Relaxed point defects in Mg2TeO5 (Cmcm)

Each is one defect in a periodic cell, named by the atoms that it adds and removes. Nearby atoms may have rearranged, and its site needn't be the most stable one. Unless it was free, the lattice is the bulk crystal's, which may come from another functional.

Te in place of one O atom (Mg20O49Te11, charge -3, atomic moments summing to 0.8 μB), loosely relaxed in r2SCAN:
80
Lattice="0 0 -9.8924 0 10.1624 0 9.6881 5.0812 0" pbc="T T T"
Mg 0.029 1.352 -9.302
Mg 7.71 11.534 -9.323
Mg 1.979 6.498 -9.248
Mg 5.825 6.492 -9.218
Mg 3.866 11.619 -9.218
O 0.023 6.982 -8.911
O 3.896 7.075 -8.883
O 5.801 12.16 -8.889
O 1.923 4.534 -8.754
O 7.795 6.951 -8.751
O 0.004 9.573 -8.792
O 7.85 9.583 -8.776
O 1.918 1.888 -8.712
O 5.845 4.571 -8.724
O 3.934 9.676 -8.709
O 3.88 2.841 -7.455
O 5.826 7.872 -7.475
Te 0.003 8.262 -7.467
Te 1.961 3.273 -7.385
Te 5.827 3.253 -7.429
O 1.968 7.902 -7.448
Te 3.9 8.337 -7.425
Te 7.752 8.332 -7.419
O 7.754 12.945 -7.445
O 0.009 2.898 -7.23
O 0.017 9.579 -6.156
O 7.455 9.714 -6.217
O 2.177 4.635 -6.125
O 5.856 4.558 -6.094
O 3.907 9.649 -6.087
O 0.034 6.98 -6.027
O 3.912 7.054 -6.021
O 5.784 12.142 -6.035
O 1.959 2.07 -5.857
O 7.728 7.145 -5.874
Mg 0.005 1.325 -5.717
Mg 2.008 6.546 -5.555
Mg 7.682 11.593 -5.565
Mg 5.781 6.45 -5.538
Mg 3.912 11.583 -5.534
Mg 7.208 8.938 -4.419
Mg 5.945 3.656 -4.272
Mg 2.361 3.872 -4.274
Mg 0.001 8.719 -4.264
Mg 3.859 8.846 -4.256
O 7.789 13.148 -4.163
O 2.022 8.193 -4.067
O 4.073 3.033 -4.033
O 5.623 8.003 -4.002
O 9.683 5.576 -3.928
O 6.659 10.745 -3.897
O 5.797 5.537 -3.73
O 2.623 5.781 -3.744
O 3.766 10.713 -3.724
Te 9.545 9.701 -3.607
O 2.091 2.446 -2.519
Te 9.687 6.85 -2.485
O 0.227 7.598 -2.475
Te 7.626 11.727 -2.539
Te 5.768 6.851 -2.405
Te 2.026 7.033 -2.449
O 7.618 7.284 -2.44
Te 3.928 12.051 -2.424
O 3.919 7.553 -2.297
O 5.806 12.629 -2.341
O 0.04 0.401 -1.213
O 1.975 5.653 -1.172
O 5.705 5.528 -1.107
O 7.266 10.512 -1.113
O 3.931 10.709 -1.124
O 3.86 3.085 -0.858
O 2.037 8.193 -0.858
O 7.781 13.095 -0.867
O 5.844 8.057 -0.847
O 0.015 2.949 -0.668
Mg 1.879 3.721 -0.721
Mg 7.798 8.684 -0.684
Mg 9.683 13.727 -0.72
Mg 5.878 3.611 -0.62
Mg 3.952 8.791 -0.609

Te in place of one Mg atom (Mg19O50Te11, charge +4), loosely relaxed in r2SCAN:
80
Lattice="0 0 -9.8924 0 10.1624 0 9.6881 5.0812 0" pbc="T T T"
Mg 5.702 6.432 -9.28
Te 9.686 6.566 -9.269
Mg 3.985 11.514 -9.278
Mg 1.924 6.499 -9.226
Mg 7.763 11.579 -9.225
O 1.851 1.818 -8.946
O 7.836 6.894 -8.945
O 3.825 7.054 -8.874
O -0.001 7.238 -8.914
O 5.863 12.135 -8.873
O 1.923 4.479 -8.778
O 5.82 4.541 -8.757
O 3.867 9.623 -8.758
O 7.766 9.558 -8.778
O 0 9.8 -8.756
O 0.002 2.715 -7.613
O 3.828 2.727 -7.545
O 5.859 7.807 -7.548
Te 2.013 3.306 -7.367
Te 5.824 3.25 -7.432
O 1.91 7.933 -7.398
Te 3.865 8.332 -7.434
Te 7.675 8.382 -7.37
O 7.779 13.012 -7.395
Te 0 8.318 -7.329
O 5.724 4.546 -6.114
O 1.909 4.604 -6.088
O 3.959 9.628 -6.115
O 7.771 9.682 -6.089
O 9.686 14.757 -6.093
O 1.906 2.005 -5.985
O 3.902 7.08 -5.977
O 7.784 7.086 -5.985
O 5.787 12.161 -5.976
O 0 7.073 -5.906
Mg 0.001 1.39 -5.554
Mg 5.803 6.448 -5.619
Mg 1.969 6.54 -5.551
Mg 3.886 11.529 -5.619
Mg 7.72 11.618 -5.551
Mg 5.795 3.682 -4.278
Mg 0 8.722 -4.255
Mg 3.893 8.765 -4.279
Mg 1.965 3.739 -4.245
Mg 7.722 8.818 -4.246
O 0 3.116 -3.971
O 1.949 8.168 -3.972
O 7.738 13.247 -3.97
O 3.845 3.087 -3.913
O 5.841 8.166 -3.915
O 1.953 5.615 -3.768
O 5.893 5.606 -3.809
O 3.8 10.688 -3.808
O 7.741 10.693 -3.768
O 0.003 0.491 -3.722
Te 1.931 6.942 -2.477
Te 5.778 6.885 -2.476
Te 9.686 6.958 -2.534
O 0 7.408 -2.487
O 3.872 7.357 -2.472
Te 3.911 11.969 -2.476
Te 7.757 12.019 -2.476
O 5.817 12.438 -2.472
O 1.863 2.34 -2.383
O 7.823 7.419 -2.383
O 5.789 5.565 -1.182
O 3.898 10.648 -1.182
O 0.002 0.545 -1.069
O 1.858 5.643 -1.14
O 7.83 10.723 -1.138
O 3.88 3.03 -0.97
O 5.807 8.111 -0.971
O 1.934 8.201 -1.011
O 7.754 13.282 -1.012
Mg 2.048 3.767 -0.753
Mg 7.64 8.847 -0.753
O 0 2.983 -0.712
Mg 5.822 3.656 -0.682
Mg 0 8.648 -0.685
Mg 3.867 8.739 -0.683

Te in place of one Mg atom (Mg19O50Te11, charge +2), loosely relaxed in r2SCAN:
80
Lattice="0 0 -9.8924 0 10.1624 0 9.6881 5.0812 0" pbc="T T T"
Te 0.002 1.341 -9.236
Mg 1.952 6.477 -9.227
Mg 5.734 6.469 -9.239
Mg 3.953 11.55 -9.239
Mg 7.736 11.559 -9.227
O 2.009 1.985 -8.892
O -0.001 7.006 -8.866
O 3.857 7.083 -8.879
O 7.67 7.072 -8.889
O 5.831 12.163 -8.879
O 1.964 4.543 -8.758
O 0.012 9.498 -8.842
O 7.723 9.627 -8.757
O 5.844 4.56 -8.744
O 3.839 9.641 -8.742
O 3.878 2.815 -7.43
O -0.001 2.918 -7.403
Te 1.989 3.315 -7.382
Te 5.826 3.263 -7.415
O 1.92 7.862 -7.407
O 5.806 7.901 -7.425
Te 0.002 8.235 -7.385
Te 3.86 8.345 -7.412
Te 7.696 8.396 -7.382
O 7.769 12.949 -7.41
O 9.686 14.732 -6.182
O 1.991 4.609 -6.08
O 5.826 4.574 -6.104
O 3.851 9.656 -6.102
O 7.693 9.69 -6.079
O 1.926 2.016 -5.97
O 7.761 7.098 -5.969
O 3.887 7.095 -5.943
O 9.687 12.143 -5.884
O 5.802 12.176 -5.947
Mg 1.969 6.519 -5.568
Mg 5.808 6.488 -5.608
Mg 9.686 6.492 -5.634
Mg 3.88 11.569 -5.609
Mg 7.719 11.599 -5.568
Mg 1.967 3.712 -4.273
Mg 5.808 3.684 -4.285
Mg 0 8.743 -4.308
Mg 3.879 8.765 -4.285
Mg 7.721 8.793 -4.273
O 0 3.131 -3.964
O 1.937 8.168 -3.954
O 7.75 13.25 -3.954
O 3.866 3.086 -3.936
O 5.822 8.167 -3.935
O 0.002 0.52 -3.804
O 1.955 5.604 -3.781
O 5.839 5.604 -3.796
O 3.855 10.686 -3.796
O 7.739 10.685 -3.781
Te 0 1.868 -2.547
Te 1.945 6.915 -2.48
Te 5.793 6.904 -2.478
O 0 7.362 -2.48
O 3.872 7.358 -2.475
Te 3.895 11.985 -2.478
Te 7.745 11.995 -2.479
O 5.817 12.44 -2.474
O 1.906 2.296 -2.445
O 7.783 7.374 -2.443
O 0.007 0.478 -1.169
O 1.911 5.613 -1.152
O 5.819 5.599 -1.157
O 3.87 10.681 -1.157
O 7.778 10.694 -1.151
O 3.885 3.077 -1.006
O 1.941 8.166 -1.005
O 5.802 8.16 -1.008
O 7.749 13.248 -1.005
O 0.001 3 -0.909
Mg 2.007 3.72 -0.7
Mg 5.821 3.676 -0.671
Mg 0.002 8.588 -0.735
Mg 3.867 8.758 -0.669
Mg 7.682 8.801 -0.698

Te in place of one Mg atom (Mg19O50Te11, charge +3, atomic moments summing to 0.9 μB), loosely relaxed in r2SCAN:
80
Lattice="0 0 -9.8924 0 10.1624 0 9.6881 5.0812 0" pbc="T T T"
Te -0.001 1.426 -9.254
Mg 5.719 6.45 -9.257
Mg 3.968 11.532 -9.256
Mg 1.94 6.483 -9.227
Mg 7.747 11.564 -9.226
O 1.937 1.91 -8.906
O 7.751 6.989 -8.907
O 0 7.112 -8.892
O 3.842 7.065 -8.877
O 5.846 12.147 -8.876
O 1.954 4.513 -8.771
O 5.838 4.549 -8.751
O 3.849 9.63 -8.752
O 7.733 9.594 -8.771
O 9.686 14.698 -8.804
O 0 2.837 -7.513
O 3.849 2.772 -7.492
O 5.838 7.852 -7.495
Te 1.996 3.314 -7.376
Te 5.823 3.254 -7.424
O 1.917 7.891 -7.4
Te -0.001 8.276 -7.358
Te 3.866 8.336 -7.425
Te 7.691 8.393 -7.377
O 7.772 12.972 -7.398
O 1.949 4.613 -6.085
O 5.774 4.561 -6.111
O 3.908 9.642 -6.112
O 7.733 9.692 -6.085
O 9.687 14.745 -6.14
O 1.915 2.02 -5.971
O 3.9 7.09 -5.959
O 7.774 7.1 -5.971
O 5.789 12.171 -5.958
O 0 7.068 -5.892
Mg 0 1.396 -5.596
Mg 1.972 6.534 -5.559
Mg 5.81 6.467 -5.613
Mg 3.879 11.549 -5.613
Mg 7.716 11.613 -5.559
Mg 1.965 3.727 -4.261
Mg 5.8 3.683 -4.283
Mg 0 8.733 -4.284
Mg 3.888 8.764 -4.284
Mg 7.723 8.808 -4.26
O 0 3.128 -3.955
O 1.945 8.168 -3.965
O 7.743 13.248 -3.964
O 3.854 3.088 -3.924
O 5.834 8.169 -3.924
O 0.002 0.508 -3.764
O 1.955 5.611 -3.776
O 5.87 5.605 -3.803
O 3.824 10.686 -3.803
O 7.738 10.691 -3.776
Te -0.001 1.869 -2.534
Te 1.94 6.93 -2.479
Te 5.787 6.894 -2.478
O 0 7.387 -2.487
O 3.874 7.357 -2.475
Te 3.902 11.976 -2.478
Te 7.748 12.009 -2.477
O 5.815 12.438 -2.473
O 1.888 2.317 -2.41
O 7.8 7.397 -2.408
O 5.804 5.583 -1.168
O 3.883 10.665 -1.168
O 0.002 0.502 -1.121
O 1.883 5.628 -1.149
O 7.806 10.708 -1.147
O 3.883 3.053 -0.987
O 5.804 8.134 -0.987
O 1.938 8.183 -1.009
O 7.75 13.264 -1.008
O 0.001 2.982 -0.807
Mg 2.029 3.745 -0.731
Mg 5.821 3.666 -0.677
Mg 0 8.606 -0.705
Mg 3.867 8.749 -0.678
Mg 7.66 8.825 -0.73

Te in place of one Mg atom (Mg19O50Te11, charge +1, atomic moments summing to 0.9 μB), loosely relaxed in r2SCAN:
80
Lattice="0 0 -9.8924 0 10.1624 0 9.6881 5.0812 0" pbc="T T T"
Te 0 1.388 -9.247
Mg 1.949 6.473 -9.229
Mg 5.729 6.483 -9.243
Mg 3.958 11.564 -9.244
Mg 7.738 11.554 -9.229
O 2.031 2.018 -8.907
O 3.851 7.087 -8.884
O 7.655 7.102 -8.906
O 5.837 12.168 -8.884
O -0.001 6.911 -8.825
O 0.002 9.411 -8.842
O 2.056 4.567 -8.742
O 5.865 4.568 -8.74
O 3.822 9.65 -8.74
O 7.631 9.649 -8.74
O 3.896 2.811 -7.427
O 0 3.021 -7.38
Te 2 3.322 -7.389
Te 5.833 3.262 -7.416
O 1.926 7.839 -7.398
O 5.79 7.892 -7.426
Te 0.001 8.212 -7.401
Te 3.855 8.345 -7.415
Te 7.687 8.403 -7.388
O 7.762 12.921 -7.397
O 9.687 14.705 -6.188
O 2.057 4.603 -6.074
O 5.838 4.579 -6.107
O 3.843 9.661 -6.107
O 7.629 9.683 -6.072
O 1.937 1.996 -6.01
O 7.751 7.076 -6.009
O 0 7.043 -5.88
O 3.881 7.099 -5.939
O 5.807 12.179 -5.94
Mg 0 1.409 -5.655
Mg 1.97 6.508 -5.573
Mg 5.801 6.498 -5.61
Mg 3.887 11.579 -5.61
Mg 7.718 11.589 -5.574
Mg 1.97 3.697 -4.283
Mg 5.828 3.698 -4.289
Mg 0 8.714 -4.335
Mg 3.859 8.779 -4.29
Mg 7.718 8.779 -4.28
O -0.001 3.079 -4.163
O 3.902 3.1 -3.971
O 1.932 8.153 -3.954
O 5.785 8.183 -3.969
O 7.755 13.236 -3.953
O 0.004 0.46 -3.832
O 1.936 5.592 -3.784
O 5.856 5.622 -3.794
O 3.839 10.702 -3.795
O 7.757 10.675 -3.784
Te -0.001 1.858 -2.615
O 1.972 2.383 -2.456
Te 1.941 6.899 -2.478
Te 5.794 6.937 -2.48
O -0.001 7.349 -2.476
O 3.861 7.354 -2.483
O 7.714 7.466 -2.453
Te 3.895 12.018 -2.481
Te 7.747 11.98 -2.477
O 5.827 12.436 -2.481
O 1.903 5.594 -1.154
O 5.826 5.62 -1.161
O 3.863 10.701 -1.163
O 7.786 10.674 -1.153
O 0.003 0.445 -1.081
O 3.922 3.1 -0.99
O 1.937 8.147 -1.002
O 5.764 8.183 -0.99
O 7.751 13.229 -1.002
Mg 2.001 3.696 -0.663
Mg 5.838 3.698 -0.669
Mg 0.001 8.597 -0.735
Mg 3.849 8.779 -0.669
Mg 7.687 8.777 -0.662
O 0 3.006 -0.573

One interstitial Mg atom (Mg41O100Te20, charge +2), relaxed in r2SCAN:
161
Lattice="7.7505 0 9.8924 -7.7505 -10.1624 0 3.8753 -10.1624 -9.8924" pbc="T T T"
O -1.938 -18.459 -8.952
O 4.104 -10.663 -8.793
O -3.879 -17.561 -7.48
O 0.009 -17.564 -7.487
O 1.946 -12.373 -7.504
Te -1.936 -17.13 -7.434
Te -0.019 -11.99 -7.421
Te 3.877 -12 -7.435
O -1.924 -15.807 -6.126
O 1.921 -15.759 -6.101
O -0.005 -10.684 -6.101
O 3.865 -10.677 -6.141
O -1.934 -18.387 -5.989
O 0.025 -13.255 -5.962
O 3.862 -13.26 -5.988
O 1.93 -8.174 -5.956
Mg 0.016 -18.923 -5.605
Mg -1.932 -13.863 -5.637
Mg 1.937 -13.84 -5.586
Mg -0.017 -8.762 -5.606
Mg 3.858 -8.753 -5.603
Mg -1.932 -16.645 -4.275
Mg 1.937 -16.645 -4.289
Mg 0.018 -11.563 -4.285
Mg 3.871 -11.556 -4.29
Mg 1.932 -6.461 -4.255
O 0.021 -17.257 -3.952
O 1.951 -12.175 -3.965
O 5.802 -12.178 -3.984
O 3.879 -7.08 -3.977
O -1.929 -12.15 -3.936
O -0.024 -7.07 -3.929
O -1.943 -14.721 -3.81
O 1.959 -14.739 -3.788
O 7.748 -9.656 -3.802
O 0.006 -9.64 -3.789
O 3.87 -9.644 -3.801
O 1.924 -4.517 -3.767
Te -0.017 -18.512 -2.478
Te -5.815 -13.356 -2.459
Te -1.897 -13.417 -2.489
Te 1.954 -13.423 -2.479
Te 5.795 -13.421 -2.486
O 0.024 -12.982 -2.509
O 3.877 -12.967 -2.489
Te 0.02 -8.334 -2.47
Te 3.874 -8.325 -2.488
O 1.944 -7.86 -2.504
O 5.81 -7.88 -2.508
O 1.947 -18.115 -2.41
O -3.871 -12.925 -2.413
O -1.946 -7.95 -2.386
O -1.923 -14.708 -1.158
O 5.807 -14.722 -1.153
O 3.871 -9.622 -1.156
O 7.71 -9.646 -1.153
O 1.945 -14.723 -1.15
O -4.104 -9.66 -1.1
O 0.051 -9.631 -1.144
O -1.963 -4.547 -1.147
O 1.937 -4.467 -1.115
O 3.846 -17.276 -0.952
O -0.019 -17.237 -1.025
O 1.954 -12.162 -1.012
O 5.797 -12.156 -1.028
O -1.858 -12.144 -1.017
O 0.028 -7.054 -1.017
O 3.875 -7.047 -1.034
O -5.813 -12.027 -0.941
O -3.849 -7.113 -0.945
Mg 1.888 -16.635 -0.671
Mg 5.811 -16.638 -0.718
Mg -3.734 -11.692 -0.687
Mg 0.055 -11.551 -0.665
Mg 3.878 -11.55 -0.674
Mg 7.692 -11.563 -0.669
Mg -1.888 -6.471 -0.68
Mg 5.802 -6.477 -0.67
Mg 1.955 -6.44 -0.68
Mg -0.142 -1.528 -0.683
Mg -5.813 -10.161 0
Mg 3.733 -18.795 0.687
Mg -1.888 -13.852 0.672
Mg 5.797 -13.883 0.68
Mg 1.95 -13.847 0.67
Mg 0.059 -8.761 0.669
Mg 3.874 -8.774 0.673
Mg 7.697 -8.773 0.664
Mg -3.734 -8.633 0.683
Mg -1.987 -3.692 0.68
Mg 1.939 -3.685 0.718
O -0.026 -3.049 0.946
O 0.02 -13.25 1.024
O 3.877 -13.277 1.033
O 7.723 -13.269 1.018
O -1.856 -8.18 1.017
O 1.954 -8.168 1.027
O 5.797 -8.163 1.012
O 9.608 -8.179 1.017
O 3.905 -3.048 0.951
O 5.813 -15.857 1.115
O -4.104 -10.663 1.101
O 7.701 -10.693 1.145
O -1.912 -5.616 1.148
O 1.923 -15.778 1.158
O 0.042 -10.678 1.153
O 3.881 -10.702 1.156
O 1.946 -5.601 1.153
O 5.806 -5.602 1.15
O -1.947 -12.371 2.409
O 1.938 -2.329 2.447
O 5.808 -12.464 2.505
O 1.941 -12.444 2.507
Te 0.017 -11.974 2.477
Te 3.878 -11.999 2.487
O 3.875 -7.358 2.49
O 0.023 -7.342 2.515
O 7.728 -7.342 2.509
Te -1.898 -6.906 2.482
Te 1.956 -6.903 2.485
Te 5.798 -6.902 2.479
Te 9.648 -6.906 2.49
Te 3.871 -1.836 2.46
O 1.943 -15.764 3.811
O -3.865 -10.674 3.752
O 0.002 -10.668 3.801
O 3.882 -10.68 3.801
O 1.96 -5.586 3.791
O 5.793 -5.586 3.788
O -1.932 -8.164 3.947
O 3.884 -3.085 3.921
O -0.022 -13.229 3.951
O 3.872 -13.244 3.977
O 1.949 -8.146 3.984
O 5.8 -8.15 3.966
Mg 1.933 -13.84 4.275
Mg 0.013 -8.755 4.297
Mg 3.88 -8.769 4.29
Mg 1.934 -3.676 4.297
Mg 5.814 -3.681 4.289
Mg -0.017 -11.563 5.603
Mg 3.893 -11.571 5.603
Mg 1.942 -6.487 5.596
Mg 5.815 -6.485 5.586
Mg 3.863 -1.407 5.595
O 5.808 -2 5.945
O 1.934 -12.1 5.988
O -0.008 -7.078 5.97
O 3.89 -7.063 5.989
O -0.011 -9.65 6.141
O 3.885 -9.646 6.142
O 1.916 -4.576 6.101
O 5.829 -4.566 6.101
Te 0.004 -8.326 7.432
Te 3.874 -8.324 7.436
O 1.937 -7.833 7.445
Te 5.774 -3.257 7.41
O 3.853 -2.82 7.377
O 7.742 -2.76 7.487
O 0.228 -9.661 8.791
O 5.731 -1.983 8.876
